Trigonal MgAlAsSe from first principles

This crystal was modelled from ZnAlAsSe (R3m; itself a constructed crystal) by replacing Zn by Mg.

The geometry is from PBEsol (our DFT code, 420 eV cutoff) under symmetry constraints. Single-point runs followed with the hybrid HSE06 (VASP). Values from the machine-learned potential PET-OMat-S and r2SCAN (our DFT code) follow a separate relaxation.

Computing times, on virtual CPUs of a shared AMD EPYC server
Method | k-points | One run
PBEsol (our DFT code) | 10×10×10 | 51 s on 1 CPU
r2SCAN (our DFT code) | 10×10×10 | 68 s on 1 CPU
HISS (our DFT code) | 6×6×6 | 1.9 min on 2 CPUs
HSE06 (VASP) | 6×6×6 | not given
RPA@r2SCAN (VASP) | n/a | not given
PET-OMat-S | n/a | under 1 s on 1 CPU
One run is the wall time to compute the 4-atom cell from scratch, at fixed geometry with those k-points, plus any analysis of its bands, orbitals and charges, which differs between methods. The RPA's time for a cell covers about twenty starts of its program, on the primitive cell and several k-meshes, which count as one run.

data_MgAlAsSe
_symmetry_space_group_name_H-M 'R3m'
_symmetry_Int_Tables_number 160
_cell_length_a 4.07
_cell_length_b 4.07
_cell_length_c 20.407
_cell_angle_alpha 90
_cell_angle_beta 90
_cell_angle_gamma 120
loop_
_atom_site_label
_atom_site_fract_x
_atom_site_fract_y
_atom_site_fract_z
Al1 0 0 0.4969
Mg1 0 0 0.9995
As1 0 0 0.1266
Se1 0 0 0.617

Mg has 1 As at 2.59 and 3 Se at 2.55 Å; Al has 3 As at 2.47 and 1 Se at 2.45 Å.

Property | Method and value
Band gap (eV) | PBEsol gives 1.75, HSE06 gives 2.70, r2SCAN gives 2.45
Formation energy (eV/atom) | PBEsol gives −0.778, PET-OMat-S gives −0.816, r2SCAN gives −0.996
Volume per atom (Å³) | PBEsol gives 24.39, PET-OMat-S gives 25.17, r2SCAN gives 24.47
Bulk modulus (GPa) | PET-OMat-S gives 54, r2SCAN gives 61
Harmonic-mean electron mass (m_e) | PBEsol gives 0.121
Harmonic-mean hole mass (m_e) | PBEsol gives 0.26, r2SCAN gives 0.30
Shear modulus (GPa) | PET-OMat-S gives 25, r2SCAN gives 28

In PBEsol the gap is direct; the valence edge is mainly As p; the conduction edge is mainly Al s and As s. The cohesive energies that follow leave out zero-point motion and spin-orbit coupling. Auxiliary-field quantum Monte Carlo (AFQMC, in our DFT code with VASP) gives a cohesive energy of 3.69 ± 0.05 eV/atom at the PBEsol geometry, while PBEsol gives 3.76, r2SCAN gives 3.67, Hartree-Fock gives 2.38 and the RPA on Hartree-Fock's orbitals gives 3.40.

At 0 K, PBEsol finds no imaginary vibration at the zone centre. The RPA's numerical error is about 5 meV per atom in a crystal with a clear gap and 15 in one without, or at times three times that, so it doesn't resolve smaller differences. In RPA@r2SCAN (VASP), at the PBEsol geometry and so with some strain energy, this crystal's formation energy from the elements is −1.037 eV/atom.